Relaxed surfaces of Zr3Te2S4 (P-3m1)

Miller indices refer to the conventional cell with roughly a = 3.8 Å, c = 18.7 Å. A slab's termination, or an adsorbate's site, needn't be the most stable one. Unless it was free, the lattice is the bulk crystal's, which may come from another functional.

A (0001) slab (4 S, 2 Te and 3 Zr atoms), relaxed in r2SCAN+rVV10:
9
Lattice="3.7509 0 0 -1.8754 3.2483 0 0 0 30.6529" pbc="T T F"
S 1.875 1.083 7.5
Zr 0 0 8.904
S 0 2.166 10.321
Te 1.875 1.083 13.443
Zr 0 0 15.326
Te 0 2.166 17.209
S 1.875 1.083 20.332
Zr 0 0 21.749
S 0 2.166 23.153

A (0001) slab with H added as an adsorbate (1 H, 12 S, 6 Te and 9 Zr atoms), relaxed in r2SCAN+rVV10 with the first 15 atoms held:
28
Lattice="0 6.4967 0 -5.6263 3.2483 0 0 0 30.6529" pbc="T T F"
S -1.875 1.083 6.25
S -3.751 4.331 6.25
S 0 4.331 6.25
Zr 0 0 7.654
Zr -1.875 3.248 7.654
Zr -3.751 6.497 7.654
S -3.751 2.166 9.071
S 0 2.166 9.071
S -1.875 5.414 9.071
Te -1.875 1.083 12.193
Te -3.751 4.331 12.193
Te 0 4.331 12.193
Zr 0 0 14.076
Zr -1.875 3.248 14.076
Zr -3.751 6.497 14.076
Te -3.751 2.166 15.96
Te 0 2.166 15.955
Te -1.875 5.414 15.96
S -1.813 1.119 19.081
S 0 4.259 19.081
S -3.814 4.367 19.081
Zr -2.009 3.325 20.464
Zr 0 6.342 20.464
Zr -3.617 6.574 20.464
S -3.751 2.166 21.949
S 0 2.166 21.891
S -1.875 5.414 21.949
H 0 2.166 23.237
